Relaxed structures: P63/mmc Li3P(0001) on R-3m RbHoSe2(0001)

2 cells of Li3P(0001) on 2 of RbHoSe2(0001), with [11-20] along [11-20]; the film is strained by −1.1% and −1.1% in the plane and +0.1% along its normal. The learned potential PET-MAD placed the film on the substrate, for up to three pairs of terminations. DFT then relaxed up to 6 Å on each side of the interface, with the rest of the substrate held and the rest of the film rigid, and the same atoms of each slab alone.

The interface (6 Ho, 36 Li, 12 P, 6 Rb and 12 Se atoms), relaxed in r2SCAN+rVV10:
72
Lattice="-2.0881 3.6167 0 -6.2643 -3.6167 0 0 0 60.48" pbc="T T F"
Rb -4.193 -0.014 7.393
Se -6.276 -1.213 9.514
Se -4.167 2.416 9.509
Ho -4.196 -2.423 11.084
Ho -2.076 1.21 11.075
Se -4.176 0 12.658
Se 0 0 12.658
Rb -6.264 -1.206 15.055
Rb -2.088 -1.206 15.055
Se -4.176 -2.411 17.453
Se -2.088 1.206 17.453
Ho -4.176 0 19.005
Ho 0 0 19.005
Se -6.264 -1.206 20.557
Se -2.088 -1.206 20.557
Rb -4.176 -2.411 22.954
Rb -2.088 1.206 22.954
Se -6.171 -3.563 25.367
Se -4.06 0.067 25.398
Ho -6.133 -1.13 26.899
Ho -1.973 -1.139 26.945
Se -1.908 1.31 28.41
Se -6.197 1.243 28.557
Li -6.835 -1.554 30.431
Rb -3.692 0.272 30.761
Li -6.62 0.989 32.158
P -6.664 -1.448 32.921
Li -2.633 3.29 32.875
P -4.697 2.1 33.341
Li -4.627 -0.271 33.578
Li -2.519 0.945 34.186
Li -6.707 0.94 34.503
Li -6.76 -1.502 35.679
Li -4.515 2.205 35.729
Li -4.574 -0.241 36.893
P -6.684 0.952 36.949
P -2.479 0.969 36.941
Li -2.493 3.372 37.016
Li -6.664 -1.447 38.197
Li -4.576 2.17 38.197
Li -6.664 0.964 39.465
Li -2.488 0.964 39.465
P -6.663 -1.445 40.717
Li -4.576 -0.241 40.716
P -4.575 2.171 40.717
Li -2.488 3.375 40.716
Li -6.663 0.964 41.967
Li -2.487 0.964 41.967
Li -6.663 -1.447 43.237
Li -4.575 2.17 43.237
Li -4.575 -0.241 44.488
P -6.664 0.962 44.487
P -2.488 0.962 44.487
Li -2.487 3.375 44.488
Li -6.664 -1.447 45.739
Li -4.576 2.17 45.739
Li -6.664 0.964 47.007
Li -2.488 0.964 47.007
P -6.663 -1.445 48.259
Li -4.576 -0.241 48.258
P -4.575 2.171 48.259
Li -2.488 3.375 48.258
Li -6.664 0.964 49.491
Li -2.488 0.964 49.491
Li -6.663 -1.448 50.737
Li -4.575 2.169 50.737
Li -4.574 -0.243 51.902
Li -2.486 3.374 51.902
P -6.664 0.96 52.018
P -2.488 0.96 52.018
Li -6.663 -1.449 53.155
Li -4.575 2.168 53.155

The strained slab of P63/mmc Li3P(0001) alone (36 Li and 12 P atoms), relaxed in r2SCAN+rVV10:
48
Lattice="-2.0881 3.6167 0 -6.2643 -3.6167 0 0 0 34.56" pbc="T T F"
Li -6.306 1.164 6.705
Li -2.13 1.165 6.705
P -6.303 -1.246 7.828
P -4.215 2.371 7.828
Li -4.217 -0.041 7.925
Li -2.129 3.576 7.925
Li -6.305 1.165 9.129
Li -2.129 1.165 9.129
Li -6.305 -1.246 10.371
Li -4.217 2.371 10.371
Li -4.217 -0.041 11.622
P -6.307 1.164 11.624
P -2.131 1.164 11.624
Li -2.129 3.576 11.622
Li -6.305 -1.246 12.859
Li -4.217 2.371 12.859
Li -6.305 1.166 14.128
Li -2.129 1.166 14.128
P -6.305 -1.244 15.38
Li -4.217 -0.04 15.379
P -4.217 2.373 15.38
Li -2.129 3.577 15.379
Li -6.305 1.166 16.63
Li -2.128 1.166 16.63
Li -6.305 -1.246 17.9
Li -4.217 2.371 17.9
Li -4.216 -0.04 19.15
P -6.305 1.164 19.15
P -2.129 1.164 19.15
Li -2.128 3.577 19.15
Li -6.305 -1.246 20.401
Li -4.217 2.371 20.401
Li -6.305 1.166 21.67
Li -2.129 1.166 21.67
P -6.305 -1.244 22.922
Li -4.217 -0.04 22.921
P -4.217 2.373 22.922
Li -2.129 3.577 22.921
Li -6.306 1.165 24.154
Li -2.13 1.165 24.154
Li -6.304 -1.246 25.4
Li -4.216 2.37 25.4
Li -4.215 -0.041 26.565
Li -2.127 3.575 26.565
P -6.305 1.161 26.68
P -2.129 1.161 26.68
Li -6.304 -1.247 27.817
Li -4.216 2.37 27.817
